Relaxed surfaces of KBa2SiFO4 (I4/mcm)

Miller indices refer to the conventional cell with roughly a = 7.3 Å, c = 11.3 Å. A slab's termination, or an adsorbate's site, needn't be the most stable one. Unless it was free, the lattice is the bulk crystal's, which may come from another functional.

A (112) slab (12 Ba, 6 F, 6 K, 24 O and 6 Si atoms), relaxed in r2SCAN with the first 22 atoms held:
54
Lattice="7.5264 0 0 0 10.5702 0 0 0 27.0885" pbc="T T F"
K 1.908 0 11.663
Ba 5.671 0.723 11.663
Ba 5.671 4.562 11.663
K 1.908 5.285 11.663
O 0.248 2.643 11.911
O 6.861 6.627 12.837
O 6.861 9.228 12.837
Ba 4.323 7.928 13.03
O 1.682 7.928 13.326
F 3.815 0 13.544
Si 0.052 2.643 13.544
F 3.815 5.285 13.544
Si 0.052 7.928 13.544
O 5.948 2.643 13.763
Ba 3.308 2.643 14.059
O 0.769 1.342 14.252
O 0.769 3.943 14.252
O 7.382 7.928 15.177
K 5.723 0 15.426
K 5.723 5.285 15.426
Ba 1.96 6.008 15.426
Ba 1.96 9.848 15.426
Ba 2.479 9.885 8.075
K 4.581 5.34 8.274
O 4.237 8.007 8.321
O 2.901 1.375 9.163
Ba 0.472 2.765 9.347
O 5.259 2.839 9.424
O 2.754 3.952 9.414
F 0.158 10.535 9.523
F 7.226 5.367 9.699
Si 3.669 2.671 9.827
Si 3.757 7.934 9.881
O 2.118 8.142 9.896
Ba 7.04 7.953 10.285
O 4.313 6.603 10.638
O 4.428 9.214 10.678
O 3.691 2.497 11.468
O 3.94 8.073 15.62
O 3.203 1.356 16.41
O 3.317 3.968 16.45
Ba 0.59 2.617 16.804
O 5.512 2.428 17.192
Si 3.874 2.636 17.208
Si 3.961 7.899 17.262
F 0.404 5.203 17.39
F 7.473 0.035 17.565
O 4.876 6.618 17.674
O 2.372 7.731 17.665
Ba 7.158 7.805 17.741
O 4.73 9.196 17.926
O 3.394 2.563 18.768
K 3.049 5.231 18.814
Ba 5.152 0.686 19.014

A (112) slab (12 Ba, 6 F, 6 K, 24 O and 6 Si atoms), relaxed in r2SCAN with the first 18 atoms held:
54
Lattice="7.5264 0 0 0 10.5702 0 0 0 26.1628" pbc="T T F"
O 6.861 6.627 11.663
O 6.861 9.228 11.663
Ba 4.323 7.928 11.856
O 1.682 7.928 12.152
F 3.815 0 12.37
Si 0.052 2.643 12.37
F 3.815 5.285 12.37
Si 0.052 7.928 12.37
O 5.948 2.643 12.589
Ba 3.308 2.643 12.885
O 0.769 1.342 13.077
O 0.769 3.943 13.077
O 7.382 7.928 14.003
K 5.723 0 14.252
K 5.723 5.285 14.252
Ba 1.96 6.008 14.252
Ba 1.96 9.848 14.252
O 4.063 7.928 14.5
Ba 0.475 2.643 7.963
O 2.724 1.358 8.282
O 2.724 3.927 8.282
O 5.201 2.643 8.479
O 1.944 7.928 8.508
F 7.317 5.346 8.66
F 7.317 10.509 8.66
Si 3.573 2.643 8.766
Si 3.434 7.928 8.926
Ba 7.003 7.928 8.967
O 4.236 6.647 9.392
O 4.236 9.208 9.392
K 1.808 0.132 10.318
Ba 5.596 0.763 10.339
Ba 5.596 4.522 10.339
K 1.808 5.154 10.318
O 3.593 2.643 10.464
O 0.248 2.643 10.745
Ba 0.527 2.643 15.529
O 3.018 1.328 15.627
O 3.018 3.957 15.627
O 5.387 2.643 15.849
Si 3.789 2.643 16.214
Si 3.93 7.928 16.161
F 0.132 5.35 16.298
F 0.132 10.506 16.298
Ba 7.06 7.928 16.437
O 2.308 7.928 16.506
O 4.705 6.605 16.779
O 4.705 9.25 16.779
K 2.349 0.082 17.772
K 2.349 5.203 17.772
O 3.804 2.643 17.876
Ba 5.794 0.847 17.958
Ba 5.794 4.438 17.958
O 7.345 2.643 18.145
